Relaxed point defects in Mg2ZnSeS2 (Cmc21)

Each is one defect in a periodic cell, named by the atoms that it adds and removes. Nearby atoms may have rearranged, and its site needn't be the most stable one. Unless it was free, the lattice is the bulk crystal's, which may come from another functional.

One S vacancy (Mg32S31Se16Zn16), relaxed in r2SCAN:
95
Lattice="11.9913 -6.9709 0 -11.9913 -6.9709 0 0 -6.9709 -13.0639" pbc="T T T"
Mg 3.941 -16.28 -13.061
Mg -2.056 -12.806 -13.06
Mg 9.944 -12.818 -13.046
Mg 3.936 -9.295 -13.048
Mg -10.029 -12.762 -12.882
Se 0.066 -16.439 -10.698
Se -6.092 -12.816 -10.684
Se 6.032 -12.812 -10.688
Se 0.007 -9.329 -10.7
S 4.029 -16.254 -10.608
S -4.033 -16.243 -10.612
S -1.965 -12.784 -10.602
S 10.182 -12.762 -10.615
S 1.965 -12.741 -10.617
S -4.048 -9.279 -10.615
S 3.991 -9.195 -10.594
Zn 0.492 -18.928 -10.101
Zn -5.993 -15.152 -9.897
Zn 5.993 -15.152 -9.891
Zn -0.001 -11.671 -9.9
Mg -1.984 -15.132 -9.819
Mg 2.035 -15.06 -9.817
Mg -8.191 -11.587 -9.813
Mg -3.977 -11.599 -9.802
Mg 8.151 -11.599 -9.816
Mg 3.952 -11.541 -9.807
Mg -2.055 -8.084 -9.815
Mg 1.986 -7.951 -9.823
Se 0.072 -4.62 -7.559
S -1.925 -15.139 -7.358
S 1.97 -15.11 -7.362
S -7.97 -11.643 -7.369
Se 0.014 -11.559 -7.442
S 4.053 -11.621 -7.354
S 7.979 -11.649 -7.356
Se -5.993 -8.079 -7.428
S -1.956 -8.148 -7.357
S 1.958 -8.114 -7.368
Se 6.012 -8.084 -7.439
S -4.037 -11.64 -7.348
Zn 0.036 -16.257 -6.679
Zn -5.999 -12.725 -6.653
Zn 0.001 -9.228 -6.656
Zn 6.007 -12.715 -6.633
Mg -1.982 -5.821 -6.578
Mg -2.035 -12.822 -6.547
Mg 2.065 -12.806 -6.535
Mg -8.049 -9.323 -6.529
Mg -3.94 -9.324 -6.531
Mg 3.947 -9.313 -6.542
Mg 8.066 -9.336 -6.548
Mg 2.037 -5.821 -6.493
Se 0.008 -9.346 -4.188
Se 5.99 -5.85 -4.185
Se -6.01 -5.846 -4.16
Se 0.02 -2.379 -4.195
S -1.95 -12.761 -4.088
S 1.958 -12.759 -4.08
S -7.961 -9.263 -4.064
S -4.039 -9.27 -4.074
S 4.038 -9.285 -4.076
S 7.951 -9.274 -4.09
S -1.944 -5.781 -4.106
S 1.965 -5.784 -4.051
Zn 0.007 -11.673 -3.371
Zn -5.996 -8.176 -3.366
Zn 5.995 -8.18 -3.381
Zn 0 -4.693 -3.371
Mg -3.942 -11.588 -3.268
Mg -2.038 -8.091 -3.275
Mg 2.051 -8.101 -3.265
Mg 9.952 -8.107 -3.286
Mg -3.942 -4.616 -3.274
Mg 3.925 -11.589 -3.218
Mg -9.951 -8.08 -3.227
Mg 3.955 -4.603 -3.247
Se -0.009 -11.554 -0.905
Se -5.999 -8.071 -0.901
Se 5.987 -8.069 -0.914
Se -0.009 -4.578 -0.905
S -4.037 -11.637 -0.81
S 10.026 -8.152 -0.829
S -1.947 -8.143 -0.813
S 1.954 -8.139 -0.816
S -4.062 -4.669 -0.809
S 4.042 -4.641 -0.791
S 3.975 -11.651 -0.736
S -10.055 -8.084 -0.744
Zn 0.006 -9.228 -0.071
Zn -6.023 -5.751 -0.086
Zn 5.998 -5.746 -0.086
Zn -0.014 -2.259 -0.097
Mg -3.942 -9.321 -0.003
Mg 2.044 -5.828 -0.005
Mg -3.957 -2.351 -0.006

One S vacancy (Mg32S31Se16Zn16, charge +1, atomic moments summing to 0.2 μB), relaxed in r2SCAN:
95
Lattice="11.9913 -6.9709 0 -11.9913 -6.9709 0 0 -6.9709 -13.0639" pbc="T T T"
Mg -3.953 -16.288 -13.049
Mg 3.938 -16.27 -13.021
Mg -2.052 -12.792 -13.022
Mg 2.048 -12.789 -13.019
Mg 9.907 -12.83 -13.04
Mg -3.962 -9.324 -13.045
Mg 3.962 -9.314 -13.02
Se 0.034 -16.321 -10.673
Se -6.056 -12.838 -10.702
Se 5.964 -12.843 -10.672
Se 0.029 -9.296 -10.672
S 4.007 -16.286 -10.566
S -4.039 -16.242 -10.598
S 1.944 -12.757 -10.565
S 10.028 -12.78 -10.587
S -1.959 -12.738 -10.567
S -4.049 -9.279 -10.596
S 4.021 -9.243 -10.568
Zn -5.991 -15.157 -9.875
Zn 5.982 -15.176 -9.877
Zn 0.008 -11.648 -9.851
Zn -0.186 -18.548 -9.771
Mg -2.051 -15.06 -9.783
Mg -3.982 -11.59 -9.78
Mg 8.01 -11.587 -9.788
Mg -2.061 -8.126 -9.757
Mg 2.061 -15.048 -9.72
Mg -8.074 -11.612 -9.742
Mg 3.923 -11.572 -9.745
Mg 2.059 -8.037 -9.747
Se 0.025 -11.562 -7.382
Se -5.998 -8.078 -7.424
Se 6.006 -8.069 -7.423
Se 0.014 -4.599 -7.381
S -1.951 -15.119 -7.335
S 1.956 -15.089 -7.264
S -7.961 -11.643 -7.317
S -4.052 -11.63 -7.332
S 4.023 -11.632 -7.281
S 7.958 -11.627 -7.34
S -1.959 -8.148 -7.313
S 1.946 -8.128 -7.318
Zn -0.007 -16.189 -6.612
Zn -5.989 -12.725 -6.605
Zn 6.006 -12.721 -6.641
Zn -0.007 -9.23 -6.61
Mg -2.057 -12.801 -6.531
Mg -8.034 -9.323 -6.516
Mg -3.953 -9.325 -6.505
Mg 3.955 -9.3 -6.526
Mg 8.046 -9.32 -6.514
Mg -2.068 -5.845 -6.498
Mg 2.066 -5.845 -6.463
Mg 2.051 -12.793 -6.404
Se -5.946 -5.871 -4.181
Se 6.007 -5.846 -4.15
Se -0.039 -2.387 -4.162
S -1.958 -12.76 -4.074
S -7.914 -9.292 -4.073
S -4.024 -9.269 -4.05
Se 0.012 -9.314 -4.149
S 7.944 -9.27 -4.06
S 4.047 -9.22 -4.078
S -1.943 -5.784 -4.052
S 1.961 -5.769 -4.028
S 1.976 -12.761 -3.852
Zn -0.082 -11.604 -3.346
Mg 4.078 -11.511 -3.31
Mg -9.94 -8.229 -3.294
Zn -5.978 -8.184 -3.349
Zn 6.01 -8.159 -3.341
Zn -0.006 -4.699 -3.32
Mg -3.943 -11.576 -3.237
Mg -2.049 -8.083 -3.228
Mg 2.058 -8.079 -3.222
Mg 9.924 -8.092 -3.24
Mg -3.924 -4.604 -3.24
Mg 3.969 -4.616 -3.218
Mg 2.048 -12.793 -0.993
Se -0.084 -11.514 -0.87
Se -6.002 -8.075 -0.894
Se 5.985 -8.068 -0.878
Se -0.005 -4.584 -0.866
S -4.05 -11.632 -0.782
S 4.098 -11.58 -0.844
S -10.039 -8.202 -0.828
S 10.027 -8.151 -0.789
S -1.956 -8.132 -0.77
S 1.957 -8.13 -0.774
S -4.042 -4.664 -0.787
S 4.039 -4.649 -0.769
Zn 0.005 -9.188 -0.077
Zn -5.984 -5.768 -0.096
Zn 5.986 -5.748 -0.07
Zn -0.025 -2.268 -0.071

One interstitial Zn atom (Mg16S16Se8Zn9), relaxed in r2SCAN:
49
Lattice="0 6.9709 -6.5319 0 6.9709 6.5319 11.9913 0 0" pbc="T T T"
Se 0.007 4.56 -4.179
Se 5.994 8.072 -4.184
S 7.929 4.643 -4.116
S 4.029 4.677 -4.056
S 1.968 8.143 -4.073
S 10.057 8.039 -3.992
Zn 6.002 5.754 -3.365
Mg 2.032 5.836 -3.273
Zn 0.038 9.185 -3.305
Mg 3.958 9.327 -3.271
Mg 8.034 9.329 -3.286
Mg 9.934 5.727 -3.246
S 7.793 2.213 -0.955
Se 11.99 2.352 -0.957
Se 6.035 5.822 -0.912
Se 11.981 9.36 -0.878
Se 5.915 12.813 -0.87
S 3.974 2.316 -0.804
S 1.97 5.799 -0.822
S 10.034 5.808 -0.829
S 4.019 9.263 -0.827
S 7.914 9.272 -0.828
S 1.941 12.759 -0.773
S 10.007 12.781 -0.805
Zn 0.028 4.713 -0.176
Zn 5.9 1.188 -0.114
Zn 5.966 8.142 -0.141
Zn 11.958 11.687 -0.101
Mg 2.014 1.128 0.011
Mg 9.827 1.17 -0.021
Mg 8.055 4.488 0.002
Mg 3.962 4.627 -0.005
Mg 2.042 8.098 0
Mg 9.911 8.103 -0.043
Mg 3.909 11.548 0.037
Mg 8.003 11.587 -0.036
Zn 10.088 3.468 1.261
Se 5.907 8.075 2.31
Se 0.079 4.622 2.422
S 4.016 4.658 2.447
S 1.96 8.146 2.444
S 10.008 8.147 2.412
S 7.845 4.729 2.523
Zn 11.978 9.205 3.119
Zn 5.907 5.803 3.218
Mg 7.969 9.287 3.165
Mg 2.126 5.889 3.333
Mg 9.905 5.873 3.279
Mg 3.922 9.351 3.281

One interstitial Zn atom (Mg16S16Se8Zn9, charge +1, atomic moments summing to 0.6 μB), relaxed in r2SCAN:
49
Lattice="0 6.9709 -6.5319 0 6.9709 6.5319 11.9913 0 0" pbc="T T T"
Zn 0.002 6.991 -5.111
Se 5.997 8.052 -4.199
Se 0.001 4.62 -4.138
S 4.056 4.651 -4.108
S 7.936 4.652 -4.107
S 1.941 8.13 -4.073
S 10.054 8.129 -4.072
Zn 5.995 5.741 -3.379
Mg 4.005 9.34 -3.262
Mg 7.99 9.339 -3.263
Zn 0.002 9.357 -3.272
Mg 2.14 5.791 -3.183
Mg 9.853 5.791 -3.183
Se 0.002 2.401 -0.916
Se 5.997 5.878 -0.933
Se 0.001 9.363 -0.861
S 1.997 12.741 -0.852
S 9.993 12.742 -0.853
Se 5.996 12.844 -0.926
S 4.065 2.324 -0.838
S 7.928 2.323 -0.839
S 1.967 5.791 -0.771
S 10.026 5.79 -0.771
S 4.043 9.26 -0.828
S 7.95 9.259 -0.828
Zn -0.001 11.705 -0.169
Mg 2.105 1.141 -0.1
Mg 9.89 1.141 -0.1
Zn 5.997 1.209 -0.121
Zn 0.001 4.712 -0.103
Zn 5.997 8.178 -0.108
Mg 3.98 4.62 -0.004
Mg 8.014 4.619 -0.005
Mg 2.065 8.106 0.009
Mg 9.929 8.107 0.008
Mg 3.978 11.567 -0.027
Mg 8.014 11.566 -0.026
Se 5.997 8.048 2.337
Se 0.001 4.616 2.357
S 4.049 4.652 2.437
S 7.943 4.65 2.436
S 1.971 8.167 2.456
S 10.021 8.165 2.455
Zn 5.997 5.745 3.156
Mg 2.076 5.844 3.23
Mg 9.917 5.843 3.23
Zn 0 9.15 3.185
Mg 3.983 9.322 3.245
Mg 8.01 9.322 3.244

One Se vacancy (Mg16S16Se7Zn8, charge +1, atomic moments summing to 0.2 μB), loosely relaxed in r2SCAN:
47
Lattice="0 6.9709 -6.5319 0 6.9709 6.5319 11.9913 0 0" pbc="T T T"
Se 5.998 8.072 -4.174
Se 0.003 4.544 -4.132
S 4.041 4.667 -4.072
S 7.954 4.668 -4.073
S 1.978 8.125 -4.075
S 10.012 8.123 -4.077
Zn -0.001 9.204 -3.85
Zn 5.998 5.759 -3.366
Mg 3.973 9.34 -3.262
Mg 8.021 9.342 -3.261
Mg 2.058 5.811 -3.241
Mg 9.938 5.809 -3.241
Se 0.003 2.361 -0.851
Se 5.998 5.881 -0.915
Se 5.999 12.843 -0.91
S 4.047 2.314 -0.82
S 7.95 2.316 -0.825
S 1.938 5.815 -0.795
S 10.058 5.817 -0.796
S 3.994 9.261 -0.808
S 8.002 9.26 -0.807
S 1.965 12.719 -0.814
S 10.032 12.72 -0.814
Zn 6 1.223 -0.101
Zn 0.002 4.706 -0.099
Zn 5.998 8.184 -0.101
Mg 2.097 1.11 -0.021
Mg 9.898 1.112 -0.023
Mg 3.958 4.631 -0.006
Mg 8.038 4.631 -0.008
Mg 1.982 8.123 0.015
Mg 10.017 8.126 0.014
Mg 3.981 11.566 0.015
Mg 8.016 11.566 0.015
Zn 0.003 11.905 0.033
Se 0.003 4.582 2.388
S 4.046 4.665 2.447
S 7.949 4.665 2.445
Se 5.998 8.069 2.351
S 1.951 8.147 2.464
S 10.047 8.147 2.463
Zn 5.999 5.76 3.164
Zn 0.003 9.183 3.216
Mg 2.073 5.829 3.255
Mg 9.923 5.829 3.254
Mg 3.966 9.326 3.259
Mg 8.031 9.327 3.255

One Se vacancy (Mg32S32Se15Zn16), relaxed in r2SCAN:
95
Lattice="11.9913 -6.9709 0 -11.9913 -6.9709 0 0 -6.9709 -13.0639" pbc="T T T"
Mg -2.049 -12.837 -13.062
Mg 2.049 -12.838 -13.061
Mg -9.986 -12.828 -12.932
Mg 9.986 -12.827 -12.932
Se -5.994 -12.838 -10.702
Se 5.995 -12.838 -10.702
Se 0.001 -9.361 -10.699
Se 0 -16.357 -10.646
S -4.053 -16.255 -10.62
S 4.051 -16.257 -10.62
S -1.961 -12.772 -10.611
S 1.959 -12.771 -10.61
S -4.023 -9.276 -10.612
S 4.022 -9.277 -10.612
S -10.125 -12.707 -10.435
S 10.124 -12.708 -10.435
Zn -6.003 -15.167 -9.905
Zn 6.002 -15.167 -9.905
Zn -0.001 -11.686 -9.901
Mg -2.054 -15.088 -9.803
Mg 2.054 -15.087 -9.803
Mg -8.05 -11.594 -9.799
Mg -3.946 -11.59 -9.787
Mg 3.946 -11.591 -9.787
Mg 8.05 -11.593 -9.799
Mg -2.035 -8.091 -9.782
Mg 2.036 -8.09 -9.782
Zn -0.001 -18.501 -9.295
S -1.904 -15.254 -7.37
S 1.904 -15.254 -7.37
Se 0.001 -11.595 -7.438
Se -5.968 -8.099 -7.437
Se 5.969 -8.098 -7.437
S -4.021 -11.672 -7.328
S 4.021 -11.67 -7.328
S -7.962 -11.634 -7.338
S 7.961 -11.635 -7.338
S -1.92 -8.118 -7.324
S 1.921 -8.12 -7.323
Zn 0 -16.733 -6.973
Zn -5.997 -12.744 -6.619
Zn 5.996 -12.745 -6.619
Zn -0.001 -9.279 -6.607
Mg -1.996 -5.777 -6.617
Mg 2.002 -5.782 -6.613
Mg -2.018 -12.915 -6.547
Mg 2.019 -12.916 -6.547
Mg -8.042 -9.317 -6.54
Mg -3.918 -9.344 -6.511
Mg 3.92 -9.344 -6.51
Mg 8.042 -9.318 -6.54
Se 0.001 -2.483 -4.36
Se 0.001 -9.401 -4.155
Se -5.997 -5.888 -4.159
Se 5.998 -5.889 -4.159
S -1.925 -5.811 -4.156
S 1.926 -5.811 -4.155
S -1.943 -12.82 -4.088
S 1.943 -12.82 -4.088
S -7.956 -9.295 -4.083
S -4.033 -9.318 -4.055
S 4.033 -9.319 -4.054
S 7.956 -9.295 -4.083
Zn -5.996 -8.218 -3.361
Zn 5.996 -8.218 -3.36
Zn -0.001 -4.701 -3.373
Zn 0 -11.731 -3.346
Mg -9.997 -8.173 -3.299
Mg 9.998 -8.174 -3.299
Mg -2.039 -8.121 -3.278
Mg 2.039 -8.121 -3.276
Mg -3.931 -4.642 -3.3
Mg 3.932 -4.642 -3.299
Mg -3.92 -11.641 -3.236
Mg 3.921 -11.642 -3.236
Se 0 -11.599 -0.879
Se -5.998 -8.108 -0.902
Se 5.999 -8.108 -0.901
Se 0.001 -4.618 -0.919
S -4.006 -11.688 -0.771
S 4.004 -11.687 -0.77
S -10.053 -8.153 -0.813
S -1.948 -8.177 -0.81
S 1.947 -8.179 -0.809
S 10.052 -8.151 -0.813
S -4.035 -4.696 -0.837
S 4.034 -4.695 -0.836
Zn -0.001 -9.287 -0.06
Zn -5.998 -5.778 -0.104
Zn 5.997 -5.778 -0.104
Zn -0.001 -2.298 -0.1
Mg -3.946 -9.357 -0.006
Mg 3.946 -9.356 -0.005
Mg -3.931 -2.38 -0.012
Mg 3.931 -2.379 -0.012

One Mg vacancy (Mg15S16Se8Zn8), loosely relaxed in r2SCAN:
47
Lattice="0 6.9709 -6.5319 0 6.9709 6.5319 11.9913 0 0" pbc="T T T"
Se -0.001 4.603 -4.231
S 4.008 4.669 -4.069
Se 6.049 8.063 -4.129
S 10.074 8.149 -4.066
S 1.965 8.214 -4.126
S 7.944 4.65 -4.036
Mg 2.023 5.961 -3.384
Zn 0.096 9.218 -3.363
Zn 5.961 5.71 -3.318
Mg 9.965 5.829 -3.276
Mg 3.889 9.333 -3.304
Mg 8.094 9.323 -3.196
Se 0.53 2.544 -1.048
S 2.793 2.406 -0.883
S 1.892 5.976 -0.922
Se 11.897 9.371 -0.923
S 1.945 12.777 -0.85
Se 6.044 12.801 -0.893
S 8.301 2.267 -0.763
Se 5.895 5.738 -0.841
S 9.997 5.746 -0.814
S 4.096 9.342 -0.841
S 10.047 12.755 -0.797
S 7.924 9.172 -0.738
Zn 0.088 11.68 -0.179
Zn 0.048 4.861 -0.117
Mg 2.038 8.242 -0.149
Mg 3.652 4.63 -0.004
Zn 5.914 8.126 -0.017
Mg 9.957 8.051 0.039
Mg 8.083 11.497 0.033
Mg 3.874 11.664 -0.001
Zn 6.74 0.868 0.14
Mg 10.391 1.055 0.064
Mg 8.026 4.584 0.062
Se 11.982 4.58 2.306
S 1.906 8.064 2.276
S 4.038 4.671 2.422
S 7.95 4.671 2.507
Se 5.888 8.137 2.495
S 10.048 8.151 2.502
Zn 0.074 9.255 2.987
Zn 5.97 5.777 3.144
Mg 2.026 5.808 3.299
Mg 9.982 5.826 3.285
Mg 8.041 9.304 3.291
Mg 3.67 9.36 3.268

One Mg vacancy (Mg15S16Se8Zn8, charge +2), loosely relaxed in r2SCAN:
47
Lattice="0 6.9709 -6.5319 0 6.9709 6.5319 11.9913 0 0" pbc="T T T"
Se 11.948 4.641 -4.16
Se 5.97 8.103 -4.232
S 4.011 4.704 -4.1
S 7.908 4.714 -4.129
S 9.972 8.171 -4.051
S 1.901 8.192 -3.966
Zn 5.961 5.8 -3.402
Zn 11.9 9.254 -3.362
Mg 2.051 5.822 -3.266
Mg 9.867 5.844 -3.27
Mg 3.994 9.38 -3.259
Mg 7.956 9.373 -3.266
S 4.076 2.387 -0.87
S 7.956 2.378 -0.878
Se 5.939 5.89 -0.948
Se 11.944 9.346 -0.89
S 1.881 12.634 -0.861
Se 5.966 12.906 -0.944
S 1.933 5.816 -0.82
S 9.964 5.795 -0.825
S 4.048 9.326 -0.83
S 7.878 9.29 -0.839
S 9.977 12.76 -0.837
Zn 6.007 1.265 -0.147
Mg 9.826 8.124 -0.062
Mg 2.093 8.155 -0.064
Zn 5.952 8.184 -0.1
Zn 11.885 11.671 -0.094
Mg 3.93 4.674 0.034
Mg 7.949 4.652 0.018
Mg 3.965 11.635 -0.007
Mg 7.949 11.575 -0.044
Zn 11.946 5.257 0.087
Se 2.418 0.895 0.18
Mg 9.505 0.922 0.162
Se 5.951 8.096 2.342
Se 11.927 4.601 2.366
S 7.9 4.695 2.444
S 1.932 8.16 2.407
S 9.97 8.169 2.408
S 3.996 4.702 2.454
Zn 11.949 9.245 2.473
Zn 5.956 5.793 3.145
Mg 2.008 5.855 3.221
Mg 9.863 5.865 3.247
Mg 3.921 9.372 3.185
Mg 7.974 9.387 3.196

One Mg vacancy (Mg15S16Se8Zn8, charge +4), loosely relaxed in r2SCAN:
47
Lattice="0 6.9709 -6.5319 0 6.9709 6.5319 11.9913 0 0" pbc="T T T"
S 1.979 8.149 -4.281
Se 11.947 4.639 -4.16
Se 6.003 8.051 -4.176
S 7.937 4.702 -4.14
S 10.009 8.166 -4.102
S 4.06 4.64 -4.028
Zn 6.024 5.749 -3.351
Zn 11.822 9.345 -3.408
Mg 2.069 5.734 -3.305
Mg 9.865 5.854 -3.264
Mg 4.094 9.407 -3.27
Mg 8.002 9.364 -3.26
Se 0.045 9.43 -0.965
Se 6.009 12.838 -0.969
S 7.792 2.363 -0.881
S 1.919 5.846 -0.868
Se 5.919 5.831 -0.92
S 4.021 9.31 -0.852
S 10.014 12.818 -0.873
S 9.966 5.806 -0.825
S 7.883 9.268 -0.844
S 3.853 2.176 -0.7
S 2.014 12.951 -0.66
Zn 5.959 8.152 -0.125
Mg 9.864 8.15 -0.089
Mg 8.023 11.55 -0.051
Zn 6.034 1.09 -0.037
Se 1.984 1.165 -0.013
Mg 7.958 4.639 0.026
Mg 2.092 8.155 -0.017
Zn 11.809 11.694 -0.042
Mg 9.419 0.954 0.127
Mg 3.879 4.736 0.082
Zn 11.939 5.291 0.075
Mg 4.141 11.542 0.091
Se 5.946 8.075 2.329
Se 0.004 4.646 2.364
S 7.926 4.668 2.442
S 9.962 8.172 2.385
S 3.997 4.71 2.489
S 1.892 8.176 2.46
Zn 11.903 9.253 2.545
Zn 6.006 5.78 3.107
Mg 2.047 5.894 3.241
Mg 9.872 5.872 3.21
Mg 3.922 9.298 3.162
Mg 7.964 9.378 3.185

One Mg vacancy (Mg15S16Se8Zn8, charge +1, atomic moments summing to 0.6 μB), loosely relaxed in r2SCAN:
47
Lattice="0 6.9709 -6.5319 0 6.9709 6.5319 11.9913 0 0" pbc="T T T"
Se 5.969 8.124 -4.219
Se 11.927 4.617 -4.1
S 3.979 4.729 -4.115
S 7.886 4.716 -4.086
S 1.916 8.223 -3.983
S 9.984 8.172 -3.996
Zn 5.911 5.817 -3.397
Mg 2.03 5.926 -3.314
Zn 0 9.207 -3.314
Mg 3.921 9.387 -3.29
Mg 9.854 5.845 -3.233
Mg 7.959 9.372 -3.245
S 4.201 2.508 -0.888
Se 5.95 5.936 -0.938
S 1.751 12.358 -0.93
Se 6.007 12.934 -0.942
S 8.026 2.374 -0.843
S 1.933 5.832 -0.838
S 9.95 5.773 -0.793
S 7.889 9.306 -0.815
Se 11.883 9.284 -0.823
S 4.064 9.404 -0.837
S 9.94 12.751 -0.804
Se 2.548 0.634 -0.385
Zn 6.019 1.303 -0.145
Mg 2.117 8.185 -0.112
Zn 5.928 8.237 -0.117
Mg 7.929 4.645 0.035
Mg 3.93 4.712 0.044
Mg 9.788 8.082 -0.008
Mg 7.927 11.58 0.001
Zn 11.778 11.594 -0.019
Mg 3.926 11.766 -0.022
Zn 11.963 5.252 0.091
Mg 9.568 0.925 0.213
Se 5.967 8.122 2.334
Se 11.907 4.581 2.361
S 1.974 8.158 2.376
S 4.004 4.743 2.463
S 7.894 4.696 2.46
S 9.974 8.152 2.454
Zn 11.978 9.215 2.455
Mg 1.981 5.849 3.224
Zn 5.955 5.822 3.151
Mg 3.942 9.407 3.226
Mg 7.984 9.384 3.237
Mg 9.871 5.84 3.273

One Mg vacancy (Mg15S16Se8Zn8, charge +3, atomic moments summing to 0.6 μB), relaxed in r2SCAN:
47
Lattice="0 6.9709 -6.5319 0 6.9709 6.5319 11.9913 0 0" pbc="T T T"
Se 11.948 4.637 -4.152
Se 5.983 8.074 -4.209
S 4.029 4.677 -4.079
S 7.916 4.709 -4.134
S 1.924 8.178 -4.104
S 9.995 8.17 -4.075
Zn 5.983 5.769 -3.372
Zn 11.884 9.292 -3.398
Mg 2.057 5.785 -3.286
Mg 9.863 5.849 -3.269
Mg 4.035 9.381 -3.271
Mg 7.977 9.368 -3.267
S 7.884 2.37 -0.882
Se 5.935 5.86 -0.931
Se 0.01 9.389 -0.933
S 10 12.781 -0.853
Se 5.978 12.881 -0.948
S 3.989 2.318 -0.801
S 1.926 5.829 -0.845
S 9.972 5.8 -0.826
S 4.031 9.307 -0.847
S 7.879 9.279 -0.843
S 1.933 12.759 -0.766
Zn 6.013 1.2 -0.098
Mg 9.852 8.141 -0.081
Zn 5.956 8.173 -0.107
Zn 11.864 11.69 -0.06
Mg 7.961 4.645 0.025
Mg 2.091 8.148 -0.032
Mg 4.041 11.577 0.025
Mg 7.983 11.565 -0.049
Mg 9.467 0.933 0.145
Se 2.182 1.049 0.072
Mg 3.907 4.707 0.059
Zn 11.947 5.259 0.082
Se 5.951 8.095 2.339
Se 11.963 4.623 2.37
S 7.9 4.686 2.447
S 1.915 8.165 2.44
S 9.97 8.163 2.393
S 3.996 4.698 2.474
Zn 11.928 9.244 2.527
Zn 5.969 5.798 3.135
Mg 2.031 5.87 3.237
Mg 9.865 5.861 3.23
Mg 3.922 9.343 3.174
Mg 7.977 9.382 3.188

One interstitial Mg atom (Mg17S16Se8Zn8), loosely relaxed in r2SCAN:
49
Lattice="0 6.9709 -6.5319 0 6.9709 6.5319 11.9913 0 0" pbc="T T T"
Se 0.033 5.924 -4.745
Se 5.997 7.904 -4.178
S 3.992 4.571 -4.051
S 8.024 4.576 -4.048
S 2.108 8.314 -3.902
S 9.91 8.327 -3.91
Zn 6.005 5.606 -3.357
Mg 2.133 5.953 -3.253
Mg 9.885 5.973 -3.255
Zn 0.019 9.226 -3.301
Mg 4.134 9.32 -3.177
Mg 7.867 9.289 -3.169
S 2.082 12.685 -0.95
Se 6.005 5.776 -0.909
Se 6.005 12.74 -0.893
S 9.936 12.667 -0.929
S 4.019 2.162 -0.778
S 8.012 2.161 -0.784
S 1.945 5.662 -0.842
S 10.057 5.656 -0.849
Se 0.005 9.323 -0.797
Se 0.02 2.17 -0.69
S 4.086 9.182 -0.748
S 7.934 9.176 -0.742
Zn 0.023 11.728 -0.395
Zn 6.019 1.133 -0.113
Zn 0.003 4.551 -0.122
Mg 3.966 4.485 -0.047
Mg 8.041 4.479 -0.043
Mg 2.074 7.987 -0.033
Mg 9.935 7.968 -0.019
Zn 6.009 8.076 -0.011
Mg 3.975 11.488 0.023
Mg 8.03 11.482 0.028
Mg 2.061 0.958 0.194
Mg 9.966 0.955 0.189
Se 0.013 4.542 2.358
S 7.806 4.516 2.388
S 4.154 4.556 2.386
S 9.838 7.78 2.393
S 2.082 7.915 2.401
Se 6.004 8.05 2.427
Zn 11.739 10.651 2.401
Mg 9.798 5.544 3.193
Mg 2.181 5.644 3.165
Zn 5.993 5.746 3.178
Mg 3.918 9.217 3.312
Mg 8.111 9.212 3.305
Mg 11.936 8.446 3.408

One interstitial Mg atom (Mg17S16Se8Zn8, charge -2), relaxed in r2SCAN:
49
Lattice="0 6.9709 -6.5319 0 6.9709 6.5319 11.9913 0 0" pbc="T T T"
S 7.8 4.664 -4.258
S 10.044 7.974 -4.171
S 4.052 4.58 -4.115
S 2.002 8.015 -4.138
Se 5.961 8.002 -4.115
Zn 0.004 9.097 -3.486
Mg 9.874 5.636 -3.372
Zn 5.943 5.702 -3.352
Mg 2.024 5.696 -3.316
Mg 8.089 9.193 -3.345
Mg 3.92 9.25 -3.255
Zn 10.413 3.498 -1.938
Se 0.123 1.932 -1.118
Se 0.079 9.345 -1.054
Se 5.956 12.769 -0.979
S 2.07 5.681 -0.933
Se 6.041 5.77 -0.896
S 9.98 5.858 -0.89
S 7.995 9.192 -0.899
S 2.066 12.629 -0.874
S 9.995 12.605 -0.884
S 4.104 2.239 -0.779
S 4.078 9.145 -0.82
S 7.906 2.156 -0.688
Zn 0.044 11.633 -0.238
Mg 10 0.968 -0.098
Mg 8.125 4.536 -0.051
Zn 6.069 8.104 -0.094
Mg 7.981 11.488 -0.129
Mg 2.156 0.981 -0.037
Zn 5.98 1.09 -0.02
Mg 3.956 4.561 -0.024
Mg 2.038 7.944 -0.01
Mg 10.051 8.111 -0.012
Mg 3.994 11.431 -0.022
Zn 0.039 6.283 0.61
Se 0.041 11.397 2.21
Se 0.026 4.446 2.341
S 7.947 4.532 2.412
S 4.086 4.568 2.427
S 2.365 8.035 2.435
S 9.78 7.962 2.393
Se 6.182 8.07 2.366
Mg 0.067 8.738 2.726
Zn 6.027 5.74 3.084
Mg 2.07 5.746 3.195
Mg 9.959 5.69 3.195
Mg 4.173 9.286 3.318
Mg 8.223 9.485 3.407

One interstitial Mg atom (Mg17S16Se8Zn8, charge -1, atomic moments summing to 0.5 μB), relaxed in r2SCAN:
49
Lattice="0 6.9709 -6.5319 0 6.9709 6.5319 11.9913 0 0" pbc="T T T"
S 7.826 4.634 -4.263
Se 5.97 7.986 -4.154
S 4.047 4.548 -4.117
S 10.052 8.011 -4.128
S 2.03 8.056 -4.1
Zn 0.027 9.099 -3.464
Zn 5.954 5.676 -3.389
Mg 9.878 5.661 -3.418
Mg 2.07 5.742 -3.34
Mg 8.066 9.194 -3.34
Mg 3.968 9.264 -3.246
Zn 10.293 3.523 -1.887
Se 0.075 9.311 -1.009
Se 5.965 12.748 -0.99
Se 0.134 2.174 -0.855
S 2.073 5.684 -0.929
Se 6.012 5.77 -0.929
S 9.948 5.812 -0.884
S 7.995 9.19 -0.895
S 10.028 12.642 -0.881
S 2.048 12.657 -0.869
S 4.102 2.201 -0.837
S 4.086 9.152 -0.809
S 7.929 2.147 -0.743
Zn 0.048 11.627 -0.235
Mg 10.017 0.992 -0.05
Zn 5.994 1.074 -0.064
Zn 6.073 8.094 -0.101
Mg 8.005 11.5 -0.138
Mg 2.163 0.989 -0.002
Mg 3.974 4.501 -0.037
Mg 8.031 4.508 -0.029
Mg 2.056 7.961 -0.038
Mg 10.031 8.098 -0.047
Mg 3.988 11.449 -0.025
Zn 0.043 5.82 0.302
Se 0.063 11.521 2.21
Se 0.04 4.481 2.362
S 7.954 4.536 2.416
S 4.084 4.574 2.408
S 9.991 7.941 2.35
S 2.139 8.034 2.412
Se 6.168 8.046 2.352
Zn 6.027 5.72 3.084
Mg 0.034 9.057 3.078
Mg 2.092 5.744 3.221
Mg 9.958 5.692 3.206
Mg 4.083 9.217 3.244
Mg 8.265 9.398 3.312
